Relaxed structures: P21/c Co2Al9(101) on R-3m SmSI(0001)

2 cells of Co2Al9(101) on 7 of SmSI(0001), with [11-1] along [41-50]; the film is strained by −3.0% and −4.0% in the plane and +2.8% along its normal. The learned potential PET-MAD placed the film on the substrate, for up to three pairs of terminations. DFT then relaxed up to 6 Å on each side of the interface, with the rest of the substrate held and the rest of the film rigid, and the same atoms of each slab alone.

The interface (90 Al, 20 Co, 28 I, 28 S and 28 Sm atoms), relaxed in r2SCAN+rVV10:
194
Lattice="-2.2784 11.8387 0 -9.1134 -7.8925 0 0 0 46.08" pbc="T T F"
I -6.835 -3.945 6.673
I -9.114 0.001 6.673
I -4.557 0.001 6.673
I 0 0.001 6.673
I -6.835 3.947 6.673
I -2.279 3.947 6.673
I -4.557 7.894 6.673
Sm -9.115 -5.262 8.617
Sm -6.836 -1.315 8.617
Sm -2.28 -1.315 8.617
Sm -9.114 2.631 8.617
Sm -4.558 2.631 8.617
Sm -6.836 6.577 8.617
Sm -2.28 6.577 8.617
S -9.113 -2.63 9.334
S -4.556 -2.63 9.334
S -6.834 1.316 9.334
S -2.277 1.316 9.334
S -9.113 5.262 9.334
S -4.556 5.262 9.334
S -2.277 9.209 9.334
S -9.113 -5.262 11.344
S -6.835 -1.315 11.344
S -2.278 -1.315 11.344
S -9.113 2.631 11.344
S -4.557 2.631 11.344
S -6.835 6.577 11.344
S -2.278 6.577 11.344
Sm -9.113 -2.631 12.105
Sm -4.557 -2.631 12.105
Sm -6.835 1.315 12.105
Sm -2.278 1.315 12.105
Sm -9.113 5.262 12.105
Sm -4.557 5.262 12.105
Sm -2.278 9.208 12.105
I -6.835 -3.946 14.108
I -9.113 0 14.108
I -4.557 0 14.108
I 0 0 14.108
I -6.835 3.946 14.108
I -2.278 3.946 14.108
I -4.557 7.892 14.108
I -9.113 -5.262 17.424
I -6.835 -1.315 17.424
I -2.278 -1.315 17.424
I -9.113 2.631 17.424
I -4.557 2.631 17.424
I -6.835 6.577 17.424
I -2.278 6.577 17.424
Sm -9.113 -2.631 19.426
Sm -4.557 -2.631 19.426
Sm -6.835 1.315 19.426
Sm -2.278 1.315 19.426
Sm -9.113 5.262 19.426
Sm -4.557 5.262 19.426
Sm -2.278 9.208 19.426
S -6.835 -3.946 20.188
S -9.113 0 20.188
S -4.557 0 20.188
S 0 0 20.188
S -6.835 3.946 20.188
S -2.278 3.946 20.188
S -4.557 7.892 20.188
S -4.586 -2.635 22.245
S -6.829 1.305 22.231
S -2.26 1.319 22.236
S -9.113 5.23 22.244
S -4.553 5.286 22.237
S -9.127 -2.608 22.283
S -2.277 9.196 22.284
Sm -4.53 0.002 22.949
Sm -6.852 -3.991 22.968
Sm -9.104 0.029 22.977
Sm -0.005 -0.002 22.987
Sm -6.812 3.95 22.973
Sm -2.291 3.95 22.98
Sm -4.594 7.91 22.997
I -6.808 -1.324 24.919
I -4.563 2.605 24.911
I -9.132 -5.28 24.965
I -2.255 -1.29 24.995
I -8.937 2.622 25.041
I -6.892 6.589 24.998
I -2.479 6.554 25.082
Co -3.246 6.007 27.607
Co -8.2 2.689 27.658
Al -6.168 -0.975 27.768
Al -4.706 4.18 27.932
Al -8.413 0.44 28.047
Al -2.198 3.822 27.993
Al -10.147 -1.812 28.177
Al -9.797 4.724 28.164
Al -3.906 -2.475 28.301
Al -5.977 1.77 28.352
Al -8.577 -4.025 28.534
Al -5.379 6.703 28.452
Al -3.908 0.122 28.551
Al -10.286 2.264 28.59
Al -2.78 8.063 28.685
Al -6.046 -5.212 28.919
Al -1.551 -1.307 28.939
Al -1.489 1.44 28.994
Al -7.123 4.298 28.974
Co -8.114 -1.61 29.054
Co -3.681 2.336 29.098
Al -6.32 -2.783 29.629
Co -11.304 3.984 30.007
Al -3.358 5.827 30.03
Al -8.077 2.133 30.138
Co -6.729 7.905 30.089
Al -6.735 -0.27 30.489
Al -9.505 -0.289 30.55
Al -4.533 8.457 30.635
Al -2.267 3.406 30.735
Al -4.926 3.634 30.683
Al -9.111 4.62 30.713
Al -8.866 -5.571 30.879
Al -4.255 -1.586 30.898
Al -8.456 -2.911 31.126
Al -3.835 1.071 31.143
Al -6.114 5.892 31.111
Al -10.769 1.95 31.219
Al -1.738 -0.581 31.501
Co -2.562 7.71 31.546
Al -6.295 -4.618 31.562
Co -7.132 3.815 31.586
Al -1.694 5.685 32.045
Al -6.257 1.769 32.054
Co -5.423 -0.282 32.547
Co -0.841 3.65 32.596
Al -10.868 4.205 32.622
Al -6.29 8.12 32.608
Al -6.4 -2.379 32.886
Al -1.854 1.57 32.949
Al -8.651 2.498 32.938
Al -4.075 6.436 32.926
Al -7.705 -0.139 33.344
Al -3.149 3.807 33.344
Al -8.293 5.142 33.265
Al -3.736 9.088 33.265
Al -10.335 -0.118 33.619
Al -5.778 3.828 33.619
Al -8.051 -5.066 33.653
Al -3.495 -1.119 33.653
Co -5.832 -4.404 33.996
Al -9.012 -2.517 33.964
Co -1.275 -0.458 33.996
Al -4.455 1.429 33.964
Al -10.757 2.336 34.5
Al -6.201 6.282 34.5
Al -5.701 -0.696 35.03
Co -8.854 1.196 34.991
Al -1.145 3.25 35.03
Co -4.297 5.142 34.991
Al -8.866 -7.046 35.382
Al -4.309 -3.1 35.382
Al -6.645 1.853 35.399
Al -2.088 5.8 35.399
Al -6.962 -3.073 35.664
Al -2.406 0.873 35.664
Al -8.66 3.492 35.739
Al -4.103 7.439 35.739
Al -8.296 6.16 36.005
Al -3.74 10.106 36.005
Al -8.338 -0.843 36.06
Al -3.781 3.103 36.06
Al -10.692 0.501 36.416
Al -6.135 4.447 36.416
Co -9.282 -2.95 36.481
Co -4.725 0.996 36.481
Al -8.409 -4.964 36.928
Al -3.852 -1.018 36.928
Co -9.779 4.877 37.385
Co -5.222 8.823 37.385
Al -8.416 1.362 37.56
Al -3.859 5.308 37.56
Al -6.289 -0.388 37.79
Al -1.733 3.558 37.79
Al -10.656 2.764 37.914
Al -6.1 6.711 37.914
Al -5.201 -2.972 38.108
Al -0.644 0.974 38.108
Al -5.852 2.345 38.114
Al -1.295 6.291 38.114
Al -7.783 -2.729 38.366
Al -3.226 1.217 38.366
Al -7.969 3.968 38.479
Al -3.412 7.914 38.479
Al -6.398 -5.272 38.713
Al -1.841 -1.326 38.713
Co -10.315 0.625 38.8
Co -5.758 4.571 38.8
Al -8.37 -0.409 39.526
Al -3.813 3.538 39.526

The strained slab of P21/c Co2Al9(101) alone (90 Al and 20 Co atoms), relaxed in r2SCAN+rVV10:
110
Lattice="-2.2784 11.8387 0 -9.1134 -7.8925 0 0 0 25.6" pbc="T T F"
Co -3.304 5.965 6.904
Al -6.135 -0.975 6.954
Co -8.104 2.703 6.982
Al -10.14 -1.801 7.127
Al -8.376 0.436 7.103
Al -2.218 3.813 7.087
Al -4.746 4.131 7.116
Al -9.765 4.689 7.303
Al -3.868 -2.498 7.471
Al -5.948 1.74 7.632
Al -8.591 -4.052 7.654
Al -3.86 0.112 7.725
Al -10.257 2.24 7.707
Al -5.422 6.66 7.687
Al -2.782 8.042 7.84
Al -6.061 -5.234 8.121
Al -1.521 -1.313 8.107
Al -1.443 1.456 8.132
Co -8.134 -1.633 8.158
Co -3.659 2.33 8.278
Al -7.088 4.302 8.278
Al -6.336 -2.804 8.783
Co -11.293 3.968 9.18
Al -3.361 5.839 9.247
Al -8.095 2.093 9.333
Co -6.736 7.902 9.281
Al -9.559 -0.327 9.606
Al -6.782 -0.309 9.667
Al -4.531 8.464 9.816
Al -2.247 3.388 9.898
Al -4.898 3.638 9.899
Al -9.118 4.595 9.887
Al -8.858 -5.588 10.052
Al -4.267 -1.592 10.063
Al -8.479 -2.923 10.261
Al -3.824 1.061 10.322
Al -10.76 1.93 10.374
Al -6.124 5.893 10.355
Al -6.304 -4.621 10.74
Al -1.731 -0.593 10.67
Co -2.557 7.702 10.731
Co -7.133 3.805 10.791
Al -6.253 1.751 11.213
Al -1.685 5.687 11.247
Co -5.428 -0.299 11.715
Co -0.84 3.645 11.765
Al -10.868 4.189 11.798
Al -6.295 8.134 11.795
Al -6.417 -2.388 12.062
Al -1.85 1.561 12.122
Al -8.647 2.494 12.122
Al -4.075 6.432 12.104
Al -8.293 5.133 12.442
Al -3.736 9.08 12.442
Al -7.705 -0.148 12.521
Al -3.148 3.798 12.521
Al -8.051 -5.074 12.831
Al -3.494 -1.128 12.831
Al -10.335 -0.126 12.796
Al -5.778 3.82 12.796
Al -9.011 -2.526 13.142
Al -4.455 1.42 13.142
Co -5.831 -4.413 13.173
Co -1.275 -0.467 13.173
Al -10.757 2.327 13.678
Al -6.2 6.274 13.678
Al -5.701 -0.704 14.208
Co -8.854 1.187 14.168
Al -1.144 3.242 14.208
Co -4.297 5.133 14.168
Al -8.866 -7.055 14.56
Al -4.309 -3.108 14.56
Al -6.644 1.845 14.576
Al -2.088 5.791 14.576
Al -6.962 -3.082 14.841
Al -2.405 0.864 14.841
Al -8.659 3.484 14.916
Al -4.103 7.43 14.916
Al -8.337 -0.852 15.237
Al -3.78 3.094 15.237
Al -8.296 6.152 15.182
Al -3.739 10.098 15.182
Al -10.691 0.493 15.594
Al -6.135 4.439 15.594
Co -9.281 -2.958 15.658
Co -4.725 0.988 15.658
Al -8.409 -4.972 16.105
Al -3.852 -1.026 16.105
Co -9.778 4.868 16.562
Co -5.222 8.814 16.562
Al -8.416 1.354 16.737
Al -3.859 5.3 16.737
Al -6.289 -0.397 16.967
Al -1.732 3.55 16.967
Al -10.656 2.756 17.091
Al -6.099 6.702 17.091
Al -5.2 -2.981 17.285
Al -0.644 0.966 17.285
Al -5.851 2.336 17.291
Al -1.294 6.283 17.291
Al -7.782 -2.737 17.543
Al -3.226 1.209 17.543
Al -7.968 3.96 17.656
Al -3.412 7.906 17.656
Al -6.397 -5.281 17.89
Al -1.841 -1.335 17.89
Co -10.314 0.617 17.978
Co -5.758 4.563 17.978
Al -8.369 -0.417 18.704
Al -3.812 3.529 18.704

The interface (90 Al, 20 Co, 28 I, 28 S and 28 Sm atoms), relaxed in r2SCAN+rVV10:
194
Lattice="-2.2784 11.8387 0 -9.1134 -7.8925 0 0 0 46.08" pbc="T T F"
I -6.835 -3.945 6.948
I -9.114 0.001 6.948
I -4.557 0.001 6.948
I 0 0.001 6.948
I -6.835 3.947 6.948
I -2.279 3.947 6.948
I -4.557 7.894 6.948
Sm -9.115 -5.262 8.892
Sm -6.836 -1.315 8.892
Sm -2.28 -1.315 8.892
Sm -9.114 2.631 8.892
Sm -4.558 2.631 8.892
Sm -6.836 6.577 8.892
Sm -2.28 6.577 8.892
S -9.113 -2.63 9.609
S -4.556 -2.63 9.609
S -6.834 1.316 9.609
S -2.277 1.316 9.609
S -9.113 5.262 9.609
S -4.556 5.262 9.609
S -2.277 9.209 9.609
S -9.113 -5.262 11.618
S -6.835 -1.315 11.618
S -2.278 -1.315 11.618
S -9.113 2.631 11.618
S -4.557 2.631 11.618
S -6.835 6.577 11.618
S -2.278 6.577 11.618
Sm -9.113 -2.631 12.38
Sm -4.557 -2.631 12.38
Sm -6.835 1.315 12.38
Sm -2.278 1.315 12.38
Sm -9.113 5.262 12.38
Sm -4.557 5.262 12.38
Sm -2.278 9.208 12.38
I -6.835 -3.946 14.383
I -9.113 0 14.383
I -4.557 0 14.383
I 0 0 14.383
I -6.835 3.946 14.383
I -2.278 3.946 14.383
I -4.557 7.892 14.383
I -9.113 -5.262 17.698
I -6.835 -1.315 17.698
I -2.278 -1.315 17.698
I -9.113 2.631 17.698
I -4.557 2.631 17.698
I -6.835 6.577 17.698
I -2.278 6.577 17.698
Sm -9.113 -2.631 19.701
Sm -4.557 -2.631 19.701
Sm -6.835 1.315 19.701
Sm -2.278 1.315 19.701
Sm -9.113 5.262 19.701
Sm -4.557 5.262 19.701
Sm -2.278 9.208 19.701
S -6.835 -3.946 20.462
S -9.113 0 20.462
S -4.557 0 20.462
S 0 0 20.462
S -6.835 3.946 20.462
S -2.278 3.946 20.462
S -4.557 7.892 20.462
S -4.548 -2.655 22.51
S -9.131 -2.636 22.528
S -6.826 1.322 22.514
S -2.294 1.335 22.544
S -9.148 5.274 22.528
S -4.557 5.26 22.549
S -2.252 9.155 22.518
Sm -6.841 -3.927 23.236
Sm -4.559 -0.017 23.241
Sm -6.873 3.954 23.242
Sm -4.543 7.894 23.247
Sm -2.294 11.786 23.222
Sm -9.077 -0.007 23.278
Sm -2.287 3.962 23.272
I -9.178 -5.32 25.234
I -2.256 -1.364 25.161
I -6.777 -1.325 25.222
I -9.124 2.647 25.238
I -4.732 2.711 25.328
I -6.834 6.597 25.254
I -2.108 6.526 25.457
Al -9.079 -3.55 27.634
Al -4.527 0.341 27.632
Co -9.971 -1.484 28.103
Co -5.296 2.474 28.072
Al -6.885 5.764 28.238
Al -2.361 9.684 28.323
Al -9.057 0.631 28.544
Al -4.475 4.583 28.606
Al -6.917 -4.441 28.663
Al -2.349 -0.51 28.706
Al -7.416 3.126 28.79
Al -7.735 -1.638 28.923
Al -3.128 2.269 28.945
Al -4.76 8.773 29.028
Al -9.249 4.846 29.066
Al -2.871 7.098 29.074
Al -9.47 -5.55 29.345
Al -4.955 -1.63 29.285
Al -6.369 0.73 29.408
Al -1.807 4.667 29.472
Co -9.598 2.596 29.634
Co -5.079 6.534 29.646
Al -2.342 11.678 30.046
Al -6.936 7.71 30.063
Co -6.531 -2.982 30.54
Al -9.783 -1.085 30.599
Co -1.946 0.95 30.566
Al -5.26 2.845 30.563
Al -6.633 5.189 30.926
Al -8.747 -3.579 31.023
Al -4.191 0.352 30.966
Al -2.017 9.179 30.986
Al -8.41 1.273 31.214
Al -3.905 5.201 31.271
Al -6.737 -5.302 31.366
Al -2.154 -1.357 31.375
Al -7.143 -0.967 31.618
Al -2.595 2.973 31.608
Al -9.393 3.851 31.706
Al -4.846 7.815 31.692
Al -9.282 -6.22 32.01
Al -4.726 -2.269 31.99
Co -6.146 1.117 32.053
Co -1.597 5.062 32.065
Al -6.984 3.173 32.527
Al -2.439 7.12 32.51
Co -7.857 5.209 33.042
Co -3.298 9.155 33.048
Al -7.008 -3.182 33.075
Al -2.459 0.763 33.07
Al -9.182 -1.54 33.442
Al -4.626 2.406 33.442
Al -6.921 7.317 33.388
Al -2.371 11.26 33.402
Al -9.55 -4.142 33.734
Al -4.993 -0.196 33.734
Al -10.137 1.139 33.813
Al -5.581 5.085 33.813
Al -7.525 -5.783 34.056
Al -2.968 -1.837 34.056
Al -7.477 1.131 34.105
Al -2.92 5.077 34.105
Al -8.801 3.52 34.44
Al -4.244 7.466 34.44
Co -5.177 -2.489 34.453
Co -0.62 1.457 34.453
Al -7.067 -1.352 34.999
Al -2.51 2.594 34.999
Co -8.95 -0.181 35.47
Co -4.394 3.765 35.47
Al -7.684 5.66 35.539
Al -3.127 9.606 35.539
Al -6.712 -3.87 35.864
Al -2.155 0.077 35.864
Al -6.606 3.166 36.012
Al -2.049 7.112 36.012
Al -10.875 4.104 36.114
Al -6.318 8.05 36.114
Al -9.187 -2.474 36.159
Al -4.63 1.473 36.159
Al -9.421 -5.12 36.387
Al -4.865 -1.173 36.387
Al -9.528 1.839 36.415
Al -4.972 5.785 36.415
Al -7.071 0.563 36.875
Al -2.514 4.509 36.875
Co -8.624 3.939 37.007
Co -4.067 7.885 37.007
Co -8.05 -3.862 37.84
Co -3.493 0.084 37.84
Al -7.359 -6.013 37.882
Al -2.803 -2.066 37.882
Al -7.3 -1.737 38.089
Al -2.743 2.21 38.089
Al -7.07 5.228 38.158
Al -2.513 9.174 38.158
Al -9.319 0.067 38.408
Al -4.762 4.013 38.408
Al -5.712 -3.832 38.492
Al -1.155 0.114 38.492
Al -7.497 2.524 38.653
Al -2.94 6.47 38.653
Al -10.06 3.242 38.779
Al -5.503 7.188 38.779
Al -9.692 -2.547 38.944
Al -5.135 1.399 38.944
Al -9.613 -5.108 39.189
Al -5.056 -1.162 39.189
Co -7.122 0.269 39.251
Co -2.565 4.215 39.251

The strained slab of P21/c Co2Al9(101) alone (90 Al and 20 Co atoms), relaxed in r2SCAN+rVV10:
110
Lattice="-2.2784 11.8387 0 -9.1134 -7.8925 0 0 0 25.6" pbc="T T F"
Al -9.361 -3.343 6.851
Al -4.794 0.607 6.853
Co -9.984 -1.257 7.744
Co -5.423 2.695 7.742
Al -6.651 5.299 7.736
Al -2.107 9.257 7.738
Al -8.747 0.721 8.002
Al -4.178 4.672 7.998
Al -7.27 -4.415 8.142
Al -2.704 -0.471 8.14
Al -7.773 -1.661 8.391
Al -3.214 2.287 8.393
Al -9.276 4.884 8.471
Al -4.725 8.827 8.47
Al -5.025 -1.575 8.697
Al -0.471 2.372 8.698
Al -7.474 3.084 8.723
Al -2.914 7.037 8.737
Al -6.269 0.775 9.005
Al -1.712 4.723 9.012
Co -9.651 2.589 9.113
Co -5.094 6.534 9.113
Al -7.031 7.628 9.169
Al -2.47 11.581 9.177
Co -6.512 -2.999 9.933
Co -1.956 0.947 9.935
Al -9.734 -1.014 10.128
Al -5.18 2.933 10.126
Al -8.724 -3.596 10.518
Al -4.168 0.351 10.516
Al -6.576 5.307 10.514
Al -2.018 9.253 10.514
Al -6.698 -5.29 10.827
Al -2.142 -1.345 10.826
Al -8.435 1.268 10.752
Al -3.88 5.213 10.753
Al -7.106 -0.979 11.08
Al -2.551 2.967 11.082
Al -9.426 3.901 11.106
Al -4.87 7.846 11.106
Al -9.264 -6.276 11.393
Al -4.707 -2.331 11.392
Co -6.142 1.126 11.542
Co -1.585 5.072 11.543
Al -7.008 3.188 11.982
Al -2.452 7.134 11.981
Al -6.986 -3.192 12.545
Al -2.43 0.754 12.545
Co -7.858 5.22 12.532
Co -3.302 9.166 12.531
Al -9.18 -1.544 12.907
Al -4.623 2.403 12.907
Al -6.904 7.314 12.892
Al -2.347 11.26 12.892
Al -9.547 -4.146 13.199
Al -4.99 -0.199 13.199
Al -10.135 1.135 13.278
Al -5.578 5.082 13.278
Al -7.522 -5.787 13.521
Al -2.966 -1.841 13.521
Al -7.474 1.127 13.57
Al -2.918 5.073 13.57
Co -5.174 -2.493 13.918
Co -0.618 1.453 13.918
Al -8.799 3.516 13.905
Al -4.242 7.462 13.905
Al -7.064 -1.356 14.464
Al -2.507 2.59 14.464
Co -8.948 -0.185 14.935
Co -4.391 3.761 14.935
Al -7.682 5.656 15.004
Al -3.125 9.603 15.004
Al -6.709 -3.873 15.329
Al -2.152 0.073 15.329
Al -6.603 3.162 15.477
Al -2.046 7.108 15.477
Al -9.184 -2.478 15.624
Al -4.628 1.469 15.624
Al -10.872 4.1 15.579
Al -6.316 8.046 15.579
Al -9.419 -5.124 15.852
Al -4.862 -1.177 15.852
Al -9.526 1.835 15.88
Al -4.969 5.781 15.88
Al -7.068 0.559 16.34
Al -2.511 4.505 16.34
Co -8.621 3.935 16.472
Co -4.065 7.881 16.472
Al -7.357 -6.016 17.347
Co -8.048 -3.866 17.305
Al -2.8 -2.07 17.347
Co -3.491 0.08 17.305
Al -7.297 -1.74 17.555
Al -2.741 2.206 17.555
Al -7.067 5.224 17.623
Al -2.51 9.17 17.623
Al -9.316 0.063 17.873
Al -4.759 4.009 17.873
Al -5.71 -3.836 17.957
Al -1.153 0.111 17.957
Al -7.494 2.52 18.118
Al -2.937 6.466 18.118
Al -10.057 3.238 18.244
Al -5.501 7.184 18.244
Al -9.689 -2.551 18.409
Al -5.132 1.395 18.409
Al -9.611 -5.112 18.654
Al -5.054 -1.166 18.654
Co -7.119 0.265 18.716
Co -2.563 4.211 18.716

The interface (90 Al, 20 Co, 28 I, 28 S and 28 Sm atoms), relaxed in r2SCAN+rVV10:
194
Lattice="-2.2784 11.8387 0 -9.1134 -7.8925 0 0 0 46.08" pbc="T T F"
I -6.835 -3.945 6.884
I -9.114 0.001 6.884
I -4.557 0.001 6.884
I 0 0.001 6.884
I -6.835 3.947 6.884
I -2.279 3.947 6.884
I -4.557 7.894 6.884
Sm -9.115 -5.262 8.827
Sm -6.836 -1.315 8.827
Sm -2.28 -1.315 8.827
Sm -9.114 2.631 8.827
Sm -4.558 2.631 8.827
Sm -6.836 6.577 8.827
Sm -2.28 6.577 8.827
S -9.113 -2.63 9.545
S -4.556 -2.63 9.545
S -6.834 1.316 9.545
S -2.277 1.316 9.545
S -9.113 5.262 9.545
S -4.556 5.262 9.545
S -2.277 9.209 9.545
S -9.113 -5.262 11.554
S -6.835 -1.315 11.554
S -2.278 -1.315 11.554
S -9.113 2.631 11.554
S -4.557 2.631 11.554
S -6.835 6.577 11.554
S -2.278 6.577 11.554
Sm -9.113 -2.631 12.316
Sm -4.557 -2.631 12.316
Sm -6.835 1.315 12.316
Sm -2.278 1.315 12.316
Sm -9.113 5.262 12.316
Sm -4.557 5.262 12.316
Sm -2.278 9.208 12.316
I -6.835 -3.946 14.318
I -9.113 0 14.318
I -4.557 0 14.318
I 0 0 14.318
I -6.835 3.946 14.318
I -2.278 3.946 14.318
I -4.557 7.892 14.318
I -9.113 -5.262 17.634
I -6.835 -1.315 17.634
I -2.278 -1.315 17.634
I -9.113 2.631 17.634
I -4.557 2.631 17.634
I -6.835 6.577 17.634
I -2.278 6.577 17.634
Sm -9.113 -2.631 19.637
Sm -4.557 -2.631 19.637
Sm -6.835 1.315 19.637
Sm -2.278 1.315 19.637
Sm -9.113 5.262 19.637
Sm -4.557 5.262 19.637
Sm -2.278 9.208 19.637
S -6.835 -3.946 20.398
S -9.113 0 20.398
S -4.557 0 20.398
S 0 0 20.398
S -6.835 3.946 20.398
S -2.278 3.946 20.398
S -4.557 7.892 20.398
S -9.095 -2.686 22.443
S -2.296 1.273 22.45
S -4.554 5.231 22.449
S -4.522 -2.626 22.47
S -6.867 1.337 22.461
S -9.123 5.248 22.491
S -2.293 9.234 22.513
Sm -6.803 -3.946 23.209
Sm -9.108 -0.054 23.159
Sm -4.614 0.013 23.186
Sm -0.014 0.033 23.221
Sm -2.26 3.887 23.172
Sm -6.842 3.965 23.213
Sm -4.533 7.847 23.216
I -2.194 6.403 25.102
I -6.844 -1.309 25.175
I -9.246 2.353 25.239
I -4.545 2.671 25.214
I -6.76 6.602 25.152
I -9.078 -5.26 25.282
I -2.469 -0.975 25.348
Co -7.983 2.937 27.297
Co -3.324 6.784 27.299
Al -4.279 8.813 27.507
Al -8.835 5.024 27.595
Co -2.734 -0.891 28.13
Co -7.357 -4.755 28.324
Al -4.21 2.197 28.312
Al -8.716 -1.875 28.418
Al -6.826 1.293 28.539
Al -6.234 -2.719 28.588
Al -1.757 1.176 28.628
Al -2.232 5.219 28.638
Al -2.043 7.906 28.749
Al -6.621 3.995 28.762
Al -2.861 10.677 29.004
Al -4.804 -0.271 29.064
Al -7.418 6.807 29.053
Al -9.234 2.86 29.232
Al -4.673 6.777 29.21
Al -9.396 -4.222 29.341
Al -3.669 -2.684 29.522
Al -8.278 -6.615 29.586
Co -6.971 -0.82 29.677
Co -2.47 3.094 29.686
Al -8.844 0.332 30.04
Al -4.319 4.273 30.075
Co -10.721 1.462 30.563
Co -6.182 5.436 30.577
Al -7.122 -4.467 30.726
Al -2.616 -0.551 30.659
Al -3.959 1.803 31.049
Al -8.413 4.807 31.038
Al -3.846 8.729 31.024
Al -8.435 -2.081 31.127
Al -5.757 -2.129 31.272
Al -1.282 1.773 31.338
Al -6.381 3.136 31.432
Al -1.795 7.067 31.43
Al -6.732 0.511 31.634
Al -2.2 4.45 31.649
Al -6.764 7.449 31.705
Al -2.225 11.373 31.657
Al -8.921 2.189 32.005
Al -4.361 6.135 32.008
Co -8.086 -6.256 32.123
Co -3.509 -2.299 32.115
Al -8.951 -4.197 32.57
Al -4.375 -0.25 32.588
Co -9.785 -2.147 33.105
Co -5.231 1.799 33.092
Al -6.641 5.21 33.109
Al -2.084 9.156 33.099
Al -8.827 -0.04 33.45
Al -4.271 3.907 33.45
Al -6.557 -4.967 33.484
Al -2 -1.021 33.484
Al -9.202 4.27 33.776
Al -4.646 8.216 33.776
Al -7.512 -2.288 33.854
Al -2.955 1.658 33.854
Al -4.871 -2.308 34.114
Al -0.314 1.638 34.114
Al -7.174 2.64 34.129
Al -2.617 6.586 34.129
Al -6.208 0.098 34.464
Co -9.381 1.985 34.539
Al -1.651 4.044 34.464
Co -4.824 5.931 34.539
Al -6.737 7.049 34.959
Al -2.18 10.996 34.959
Co -6.353 -3.642 35.489
Co -1.796 0.304 35.489
Al -9.557 -1.71 35.551
Al -5 2.236 35.551
Al -8.565 -4.265 35.904
Al -4.008 -0.319 35.904
Al -6.362 4.591 35.928
Al -1.805 8.537 35.928
Al -8.24 0.663 36.182
Al -3.684 4.609 36.182
Al -8.795 5.934 36.3
Al -4.238 9.88 36.3
Al -6.854 -1.591 36.505
Al -2.297 2.356 36.505
Al -9.191 3.271 36.576
Al -4.634 7.217 36.576
Al -9.068 -6.886 36.82
Al -4.511 -2.94 36.82
Co -5.936 0.523 36.987
Co -1.379 4.47 36.987
Al -6.815 2.506 37.599
Al -2.258 6.452 37.599
Co -7.676 4.555 37.98
Co -3.119 8.501 37.98
Al -6.773 -3.717 38.108
Al -2.217 0.229 38.108
Al -8.868 -2.116 38.203
Al -4.311 1.831 38.203
Al -6.845 6.721 38.471
Al -2.289 10.668 38.471
Al -9.415 -4.846 38.583
Al -4.858 -0.9 38.583
Al -9.932 0.576 38.594
Al -5.376 4.522 38.594
Al -7.381 0.068 38.848
Al -2.824 4.014 38.848
Al -9.649 5.412 38.902
Al -5.092 9.358 38.902
Al -8.816 2.888 39.302
Al -4.259 6.834 39.302

The strained slab of P21/c Co2Al9(101) alone (90 Al and 20 Co atoms), relaxed in r2SCAN+rVV10:
110
Lattice="-2.2784 11.8387 0 -9.1134 -7.8925 0 0 0 25.6" pbc="T T F"
Co -7.998 2.848 6.874
Al -8.962 4.968 6.87
Co -3.457 6.777 6.876
Al -4.418 8.898 6.856
Co -7.319 -4.765 7.778
Al -8.622 -1.965 7.809
Co -2.762 -0.843 7.77
Al -4.102 2.041 7.807
Al -6.158 -2.733 8.052
Al -1.645 1.202 8.069
Al -6.708 1.392 8.248
Al -6.715 4.038 8.239
Al -2.14 5.335 8.238
Al -2.192 7.978 8.249
Al -7.434 6.742 8.493
Al -2.875 10.685 8.484
Al -9.38 -4.269 8.719
Al -4.814 -0.303 8.702
Al -9.271 2.89 8.737
Al -4.725 6.835 8.741
Al -8.212 -6.607 9.054
Al -3.649 -2.659 9.059
Co -6.991 -0.837 9.15
Co -2.441 3.11 9.157
Al -8.883 0.32 9.376
Al -4.315 4.288 9.404
Co -10.724 1.47 10.037
Co -6.17 5.419 10.045
Al -7.122 -4.453 10.184
Al -2.566 -0.512 10.182
Al -8.463 -2.072 10.573
Al -3.914 1.868 10.564
Al -8.394 4.81 10.555
Al -3.834 8.755 10.558
Al -5.787 -2.146 10.785
Al -1.238 1.796 10.793
Al -6.354 3.124 10.878
Al -1.793 7.071 10.882
Al -6.769 0.504 11.112
Al -2.208 4.454 11.116
Al -6.755 7.442 11.164
Al -2.196 11.386 11.158
Al -8.909 2.167 11.468
Al -4.353 6.119 11.475
Co -8.071 -6.241 11.604
Co -3.512 -2.295 11.606
Al -8.941 -4.184 12.049
Al -4.385 -0.238 12.048
Co -9.785 -2.137 12.568
Co -5.229 1.81 12.566
Al -6.625 5.205 12.59
Al -2.067 9.152 12.59
Al -8.822 -0.036 12.925
Al -4.265 3.911 12.925
Al -6.552 -4.963 12.96
Al -1.995 -1.017 12.96
Al -7.506 -2.284 13.33
Al -2.95 1.662 13.33
Al -9.197 4.274 13.252
Al -4.641 8.22 13.252
Al -9.423 -6.25 13.589
Al -4.866 -2.304 13.589
Al -7.169 2.644 13.604
Al -2.612 6.59 13.604
Al -6.203 0.102 13.94
Al -1.646 4.048 13.94
Co -9.376 1.989 14.014
Co -4.819 5.935 14.014
Al -6.732 7.053 14.435
Al -2.175 11 14.435
Co -6.348 -3.638 14.964
Al -9.552 -1.706 15.027
Co -1.791 0.308 14.964
Al -4.995 2.24 15.027
Al -8.559 -4.261 15.38
Al -4.003 -0.315 15.38
Al -6.357 4.595 15.404
Al -1.8 8.541 15.404
Al -8.235 0.667 15.658
Al -3.678 4.613 15.658
Al -8.79 5.937 15.776
Al -4.233 9.884 15.776
Al -6.848 -1.587 15.981
Al -2.292 2.359 15.981
Al -9.186 3.274 16.052
Al -4.629 7.221 16.052
Al -9.062 -6.882 16.296
Al -4.506 -2.936 16.296
Co -5.931 0.527 16.463
Co -1.374 4.473 16.463
Al -6.809 2.51 17.075
Al -2.253 6.456 17.075
Co -7.671 4.559 17.456
Co -3.114 8.505 17.456
Al -6.768 -3.714 17.584
Al -2.211 0.233 17.584
Al -8.863 -2.112 17.679
Al -4.306 1.835 17.679
Al -6.84 6.725 17.947
Al -2.283 10.671 17.947
Al -9.41 -4.842 18.058
Al -4.853 -0.896 18.058
Al -9.927 0.58 18.07
Al -5.371 4.526 18.07
Al -7.376 0.072 18.324
Al -2.819 4.018 18.324
Al -9.644 5.416 18.378
Al -5.087 9.362 18.378
Al -8.81 2.892 18.778
Al -4.254 6.838 18.778
